Relaxed structures: Fm-3m CoSi2(111) on F-43m ZnS(111)A

4 cells of CoSi2(111) on 4 of ZnS(111)A, with [01-1] along [10-1]; the film is strained by +1.2% and +1.2% in the plane and −0.7% along its normal. The learned potential PET-MAD placed the film on the substrate, for up to three pairs of terminations. DFT then relaxed up to 6 Å on each side of the interface, with the rest of the substrate held and the rest of the film rigid, and the same atoms of each slab alone.

The interface (16 Co, 32 S, 32 Si and 32 Zn atoms), relaxed in r2SCAN+rVV10:
112
Lattice="7.595 0 0 -3.7975 6.5775 0 0 0 50.4" pbc="T T F"
Zn -0.002 6.574 7.499
S 3.798 4.388 8.232
S 1.969 1.057 8.317
S 5.622 1.058 8.309
S 0.003 4.468 8.33
Zn -0.002 2.191 8.901
Zn 3.796 2.352 9.213
Zn -2.036 5.405 9.218
Zn 2.04 5.409 9.215
S 0 2.194 11.308
S 3.797 2.2 11.511
S -1.904 5.479 11.517
S 1.905 5.481 11.513
Zn 0.001 0.033 12.227
Zn 3.798 0.003 12.233
Zn -1.873 3.274 12.226
Zn 1.873 3.276 12.225
S 0 0 14.552
S 3.798 0 14.552
S -1.899 3.289 14.552
S 1.899 3.289 14.552
Zn 1.899 1.096 15.327
Zn 5.696 1.096 15.327
Zn 0 4.385 15.327
Zn 3.797 4.385 15.327
S 1.899 1.096 17.653
S 5.696 1.096 17.653
S 0 4.385 17.653
S 3.797 4.385 17.653
Zn 0 2.192 18.428
Zn 3.797 2.192 18.428
Zn -1.899 5.481 18.428
Zn 1.899 5.481 18.428
S 0 2.192 20.753
S 3.797 2.192 20.753
S -1.899 5.481 20.753
S 1.899 5.481 20.753
Zn 0 0 21.529
Zn 3.798 0 21.529
Zn -1.899 3.289 21.529
Zn 1.899 3.289 21.529
S 0 0 23.854
S 3.798 0 23.854
S -1.899 3.289 23.854
S 1.899 3.289 23.854
Zn 1.899 1.096 24.629
Zn 5.696 1.096 24.629
Zn 0 4.385 24.629
Zn 3.797 4.385 24.629
S 1.879 1.083 26.941
S 5.713 1.082 26.941
S 3.795 4.398 26.942
S -0.004 4.383 26.981
Zn 3.797 2.186 27.595
Zn -0.002 2.187 27.747
Zn -1.91 5.482 27.745
Zn 1.901 5.48 27.746
S 3.809 2.16 29.889
S 0.014 2.05 30.084
S -1.969 5.494 30.089
S 2.001 5.497 30.087
Zn -1.873 3.257 30.772
Zn 1.895 3.262 30.772
Zn 0.015 6.533 30.772
Si -0.002 2.148 32.528
Si -1.927 5.477 32.521
Si 1.919 5.475 32.526
Si 3.792 2.175 32.636
Co 1.894 3.271 33.231
Co 5.69 3.272 33.23
Co -0.006 6.56 33.23
Co 3.791 6.561 33.316
Si 1.89 1.077 33.98
Si 5.692 1.077 33.98
Si -0.006 4.368 33.954
Si 3.792 4.371 33.98
Si 1.894 3.27 35.517
Si 5.693 3.271 35.515
Si -0.005 6.556 35.515
Si 3.796 6.557 35.561
Co 1.895 1.078 36.287
Co 5.689 1.078 36.285
Co -0.005 4.366 36.275
Co 3.792 4.365 36.287
Si -0.007 2.177 36.993
Si 3.791 2.175 36.985
Si -1.902 5.462 36.995
Si 1.89 5.462 36.993
Si 1.91 1.068 38.561
Si 5.708 1.068 38.561
Si 0.011 4.357 38.561
Si 3.809 4.357 38.561
Co 0.011 2.161 39.303
Co 3.808 2.161 39.303
Co -1.888 5.45 39.303
Co 1.909 5.45 39.303
Si 1.91 3.261 40.053
Si 5.707 3.261 40.053
Si 0.011 6.55 40.053
Si 3.808 6.55 40.053
Si 0.013 2.163 41.602
Si 3.811 2.163 41.602
Si -1.886 5.452 41.602
Si 1.912 5.452 41.602
Co 1.913 3.258 42.347
Co 5.711 3.258 42.347
Co 0.015 6.547 42.347
Co 3.812 6.547 42.347
Si 1.91 1.066 42.949
Si 5.707 1.066 42.949
Si 0.011 4.355 42.949
Si 3.809 4.355 42.949

The strained slab of Fm-3m CoSi2(111) alone (16 Co and 32 Si atoms), relaxed in r2SCAN+rVV10:
48
Lattice="7.595 0 0 -3.7975 6.5775 0 0 0 24" pbc="T T F"
Si 1.698 1.225 6.847
Si 5.496 1.225 6.847
Si -0.201 4.514 6.847
Si 3.597 4.514 6.847
Co 3.599 0.128 7.468
Co 7.396 0.128 7.468
Co 1.7 3.417 7.468
Co 5.498 3.417 7.468
Si -0.198 2.32 8.189
Si 3.6 2.32 8.189
Si -2.097 5.609 8.189
Si 1.701 5.609 8.189
Si 3.599 0.128 9.742
Si 7.396 0.128 9.742
Si 1.7 3.417 9.742
Si 5.497 3.417 9.742
Co -0.194 2.319 10.49
Co 3.603 2.319 10.49
Co -2.093 5.608 10.49
Co 1.704 5.608 10.49
Si 1.708 1.22 11.205
Si 5.506 1.22 11.205
Si -0.191 4.509 11.205
Si 3.607 4.509 11.205
Si -0.201 2.322 12.775
Si 3.597 2.322 12.775
Si -2.099 5.611 12.775
Si 1.698 5.611 12.775
Co 1.695 1.225 13.517
Co 5.492 1.225 13.517
Co -0.204 4.514 13.517
Co 3.594 4.514 13.517
Si 3.597 0.13 14.267
Si 7.395 0.13 14.267
Si 1.699 3.419 14.267
Si 5.496 3.419 14.267
Si 1.698 1.224 15.816
Si 5.496 1.224 15.816
Si -0.201 4.513 15.816
Si 3.597 4.513 15.816
Co 3.597 0.126 16.56
Co 7.394 0.126 16.56
Co 1.698 3.414 16.56
Co 5.495 3.414 16.56
Si -0.202 2.321 17.163
Si 3.595 2.321 17.163
Si -2.101 5.61 17.163
Si 1.696 5.61 17.163

The interface (16 Co, 32 S, 32 Si and 32 Zn atoms), relaxed in r2SCAN+rVV10:
112
Lattice="7.595 0 0 -3.7975 6.5775 0 0 0 50.4" pbc="T T F"
S 1.9 1.062 7.503
S -0.032 4.409 7.505
S 3.834 4.409 7.504
Zn 0.385 2.419 8.437
Zn 3.415 2.419 8.435
Zn 1.9 5.043 8.435
Zn -1.897 5.488 8.378
S -0.017 2.185 10.701
S 3.81 2.186 10.699
S -1.898 5.483 10.723
S 1.898 5.5 10.699
Zn -1.901 3.311 11.479
Zn 1.896 3.291 11.491
Zn -3.78 6.568 11.48
Zn -0.018 6.57 11.479
S 0 0 13.808
S 3.798 0 13.808
S -1.899 3.289 13.808
S 1.899 3.289 13.808
Zn 1.899 1.096 14.583
Zn 5.696 1.096 14.583
Zn 0 4.385 14.583
Zn 3.797 4.385 14.583
S 1.899 1.096 16.909
S 5.696 1.096 16.909
S 0 4.385 16.909
S 3.797 4.385 16.909
Zn 0 2.192 17.684
Zn 3.797 2.192 17.684
Zn -1.899 5.481 17.684
Zn 1.899 5.481 17.684
S 0 2.192 20.009
S 3.797 2.192 20.009
S -1.899 5.481 20.009
S 1.899 5.481 20.009
Zn 0 0 20.784
Zn 3.798 0 20.784
Zn -1.899 3.289 20.784
Zn 1.899 3.289 20.784
S 0 0 23.11
S 3.798 0 23.11
S -1.899 3.289 23.11
S 1.899 3.289 23.11
Zn 1.899 1.096 23.885
Zn 5.696 1.096 23.885
Zn 0 4.385 23.885
Zn 3.797 4.385 23.885
S 5.699 1.096 26.145
S 1.901 1.08 26.232
S -0.013 4.393 26.233
S 3.813 4.392 26.232
Zn 3.839 2.17 26.949
Zn 1.901 5.525 26.948
Zn -0.036 2.17 26.951
Zn -1.898 5.482 27.126
Zn 1.906 3.28 29.22
S -0.094 2.135 29.263
S 3.898 2.137 29.263
S 1.903 5.592 29.259
S -1.896 5.482 29.48
Zn 3.788 0.003 30.423
Zn -1.903 3.302 30.423
Zn -3.782 6.572 30.432
S 1.849 3.366 31.553
Si 5.705 1.099 32.426
Si 1.887 1.123 32.648
Si 0.089 4.346 32.595
Si 3.761 4.391 32.633
Co -1.87 3.297 33.012
Co 0.018 6.56 33.018
Co 7.563 0.025 33.068
Co 2.04 3.201 33.707
Si 3.956 2.111 33.871
Si -1.917 5.498 33.906
Si -0.065 2.204 34.011
Si 1.865 5.537 34.016
Si 3.632 0.087 35.421
Si 5.545 3.401 35.419
Si 7.411 0.115 35.479
Si 1.605 3.468 35.788
Co 3.556 2.34 36.085
Co -2.075 5.591 36.186
Co -0.248 2.291 36.281
Co 1.698 5.659 36.282
Si 1.705 1.183 36.976
Si 5.432 1.257 36.98
Si -0.229 4.526 37.004
Si 3.633 4.521 36.977
Si -0.203 2.317 38.532
Si 3.595 2.317 38.532
Si -2.101 5.606 38.532
Si 1.696 5.606 38.532
Co 1.693 1.22 39.274
Co 5.49 1.22 39.274
Co -0.206 4.509 39.274
Co 3.591 4.509 39.274
Si 3.595 0.126 40.024
Si 7.393 0.126 40.024
Si 1.697 3.414 40.024
Si 5.494 3.414 40.024
Si 1.696 1.219 41.573
Si 5.493 1.219 41.573
Si -0.203 4.508 41.573
Si 3.595 4.508 41.573
Co 3.595 0.121 42.318
Co 7.392 0.121 42.318
Co 1.696 3.41 42.318
Co 5.493 3.41 42.318
Si -0.205 2.317 42.92
Si 3.593 2.317 42.92
Si -2.103 5.605 42.92
Si 1.694 5.605 42.92
